Relaxed crystal structures

Na4Ni3Sb2O10 (C2/m), relaxed in r2SCAN+U:
{"group": "C2/m", "cell": {"a": 5.265, "b": 15.297, "c": 5.646, "beta": 107.06}, "sites": [["Na", "4g", 0, 0.0941, 0], ["Na", "4g", 0, 0.3001, 0], ["Ni", "2c", 0, 0, 0.5], ["Ni", "4h", 0, 0.1998, 0.5], ["Sb", "4h", 0, 0.3969, 0.5], ["O", "4i", 0.2807, 0, 0.3053], ["O", "8j", 0.228, 0.3054, 0.7089], ["O", "8j", 0.2427, 0.1017, 0.6936]]}

NaNi2SbO6 (P312), relaxed in r2SCAN+U:
{"group": "P312", "cell": {"a": 5.084, "c": 5.662}, "sites": [["Ni", "1a", 0, 0, 0], ["Na", "1b", 0, 0, 0.5], ["Ni", "1c", "1/3", "2/3", 0], ["Sb", "1e", "2/3", "1/3", 0], ["O", "6l", 0.3409, 0.357, 0.1799]]}

NaNi2O4 (R-3m), relaxed in r2SCAN+U:
{"group": "R-3m", "cell": {"a": 5.653, "c": 16.593}, "sites": [["Ni", "3a", 0, 0, 0], ["Ni", "9e", 0.5, 0, 0], ["Na", "6c", 0, 0, 0.1668], ["O", "6c", 0, 0, 0.3902], ["O", "18h", 0.8235, 0.1765, 0.0604]]}

NiSbO4 (P2/c), relaxed in r2SCAN+U:
{"group": "P2/c", "cell": {"a": 4.484, "b": 5.401, "c": 5.133, "beta": 93.2}, "sites": [["Ni", "2e", 0, 0.1438, 0.25], ["Sb", "2f", 0.5, 0.6715, 0.25], ["O", "4g", 0.2305, 0.1019, 0.9151], ["O", "4g", 0.2663, 0.3887, 0.4132]]}

Na4Ni5O10 (C2/m), relaxed in r2SCAN+U:
{"group": "C2/m", "cell": {"a": 4.964, "b": 14.582, "c": 5.593, "beta": 108.15}, "sites": [["Na", "4g", 0, 0.0931, 0], ["Na", "4g", 0, 0.3088, 0], ["Ni", "2c", 0, 0, 0.5], ["Ni", "4h", 0, 0.2012, 0.5], ["Ni", "4h", 0, 0.4026, 0.5], ["O", "4i", 0.2648, 0, 0.3185], ["O", "8j", 0.2198, 0.3105, 0.7001], ["O", "8j", 0.2402, 0.0932, 0.6838]]}
